Relaxed structures from a DFT study of a free-standing 1.01 nm diameter [100] nanowire of Pt (Fm-3m); 21 atoms per repeat

They can include metastable forms, forms that only their symmetry keeps from distorting, and reference structures, such as a clean host or a free molecule. Many lattices were held, and may come from another functional.

A wire (21 Pt atoms), relaxed in PBEsol:
21
Lattice="3.9171 0 0 0 19.8 0 0 -9.9 17.1473" pbc="T F F"
Pt 1.959 3.494 4.638
Pt 1.959 6.406 4.638
Pt 0 4.95 5.517
Pt 0 2.239 5.863
Pt 0 7.661 5.863
Pt 1.959 1.014 7.118
Pt 1.959 8.886 7.118
Pt 1.959 3.638 7.261
Pt 1.959 6.262 7.261
Pt 0 1.893 8.574
Pt 0 4.95 8.574
Pt 0 8.007 8.574
Pt 1.959 3.638 9.886
Pt 1.959 6.262 9.886
Pt 1.959 1.015 10.029
Pt 1.959 8.886 10.029
Pt 0 2.239 11.285
Pt 0 7.661 11.285
Pt 0 4.95 11.63
Pt 1.959 3.494 12.509
Pt 1.959 6.406 12.509
